Relaxed structures: Zn2Ga

One point defect at a time was put into Zn2Ga: Zn vacancy; Zn-on-Ga antisite; N interstitial. The perfect cell has 27 atoms. Its lattice was held, and the atoms relaxed.

A neutral Zn vacancy in Zn2Ga (I4/mmm), 27-atom cell, relaxed in r2SCAN:
{"group": "I4mm", "cell": {"a": 10.803, "c": 7.392}, "sites": [["Ga", "2a", 0, 0, 0.9605], ["Ga", "8c", 0.1506, 0.1506, 0.5042], ["Ga", "8d", 0, 0.3208, 0.0039], ["Zn", "2a", 0, 0, 0.326], ["Zn", "8c", 0.1606, 0.1606, 0.1683], ["Zn", "8c", 0.1811, 0.1811, 0.8361], ["Zn", "8d", 0, 0.3184, 0.6645], ["Zn", "8d", 0, 0.3593, 0.3349]]}

A neutral Zn vacancy in Zn2Ga (I4/mmm), 27-atom cell, relaxed in PBEsol:
{"group": "I4mm", "cell": {"a": 10.664, "c": 7.418}, "sites": [["Ga", "2a", 0, 0, 0.949], ["Ga", "8c", 0.1495, 0.1495, 0.5068], ["Ga", "8d", 0, 0.324, 0.0033], ["Zn", "2a", 0, 0, 0.3223], ["Zn", "8c", 0.1593, 0.1593, 0.1676], ["Zn", "8c", 0.184, 0.184, 0.8367], ["Zn", "8d", 0, 0.3237, 0.666], ["Zn", "8d", 0, 0.351, 0.3353]]}

A neutral Zn-on-Ga antisite in Zn2Ga (I4/mmm), 27-atom cell, relaxed in r2SCAN:
{"group": "I4/mmm", "cell": {"a": 10.803, "c": 7.392}, "sites": [["Ga", "8h", 0.17, 0.17, 0.5], ["Ga", "8i", 0, 0.3322, 0], ["Zn", "2a", 0, 0, 0], ["Zn", "4e", 0, 0, 0.3341], ["Zn", "16m", 0.1622, 0.1622, 0.1664], ["Zn", "16n", 0, 0.3334, 0.3341]]}

A neutral Zn-on-Ga antisite in Zn2Ga (I4/mmm), 27-atom cell, relaxed in PBEsol:
{"group": "I4/mmm", "cell": {"a": 10.664, "c": 7.418}, "sites": [["Ga", "8h", 0.1702, 0.1702, 0.5], ["Ga", "8i", 0, 0.3333, 0], ["Zn", "2a", 0, 0, 0], ["Zn", "4e", 0, 0, 0.3341], ["Zn", "16m", 0.1623, 0.1623, 0.1663], ["Zn", "16n", 0, 0.333, 0.3339]]}

A neutral N interstitial in Zn2Ga (I4/mmm), 27-atom cell, relaxed in r2SCAN:
{"group": "I-4m2", "cell": {"a": 10.803, "c": 7.392}, "sites": [["Ga", "2d", 0, 0.5, 0.75], ["Ga", "8h", 0.1658, 0.3342, 0.25], ["Ga", "8i", 0, 0.1903, 0.7456], ["N", "2a", 0, 0, 0], ["Zn", "4f", 0, 0.5, 0.0841], ["Zn", "8i", 0, 0.1643, 0.4187], ["Zn", "8i", 0, 0.174, 0.0914], ["Zn", "16j", 0.1628, 0.3265, 0.9178]]}

A neutral N interstitial in Zn2Ga (I4/mmm), 27-atom cell, relaxed in PBEsol:
{"group": "I-4m2", "cell": {"a": 10.664, "c": 7.418}, "sites": [["Ga", "2d", 0, 0.5, 0.75], ["Ga", "8h", 0.1687, 0.3313, 0.25], ["Ga", "8i", 0, 0.1799, 0.7487], ["N", "2a", 0, 0, 0], ["Zn", "4f", 0, 0.5, 0.085], ["Zn", "8i", 0, 0.1675, 0.4203], ["Zn", "8i", 0, 0.1774, 0.093], ["Zn", "16j", 0.1615, 0.3298, 0.9174]]}
